Relaxed structures from a DFT study of gaseous InMe(OH)2; name: dihydroxo(methyl)indium

They can include metastable forms and fragments. An ion may have rearranged or come apart. Learned potentials proposed many of the starting structures.

The neutral form of InMe(OH)2 (1 C, 5 H, 1 In and 2 O atoms, singlet), relaxed in ωB97X-D3(BJ):
9
pbc="F F F"
In -0.115 0.234 -0.247
C 0.572 -1.13 1.216
H 0.008 -2.06 1.142
H 1.631 -1.335 1.066
H 0.419 -0.709 2.21
O 1.015 0.927 -1.731
H 0.569 1.546 -2.314
O -1.965 0.964 -0.306
H -2.132 1.563 -1.038

The cation of InMe(OH)2 (1 C, 5 H, 1 In and 2 O atoms, charge +1, doublet), relaxed in ωB97X-D3(BJ):
9
pbc="F F F"
In -0.05 0.096 -0.1
C 0.622 -1.243 1.351
H 0.058 -2.168 1.24
H 1.685 -1.415 1.191
H 0.44 -0.798 2.328
O 0.338 1.016 -1.888
H 0.481 1.975 -1.914
O -1.528 1.373 -0.708
H -2.046 1.164 -1.501

The anion of InMe(OH)2 (1 C, 5 H, 1 In and 2 O atoms, charge -1, doublet), relaxed in ωB97X-D3(BJ):
9
pbc="F F F"
In 0.581 -0.59 0.177
C -1.326 -0.336 -0.908
H -1.223 -0.608 -1.962
H -2.107 -0.95 -0.452
H -1.615 0.718 -0.838
O 0.188 -0.243 2.196
H 0.884 0.344 2.505
O 1.868 1.002 -0.282
H 2.752 0.663 -0.438
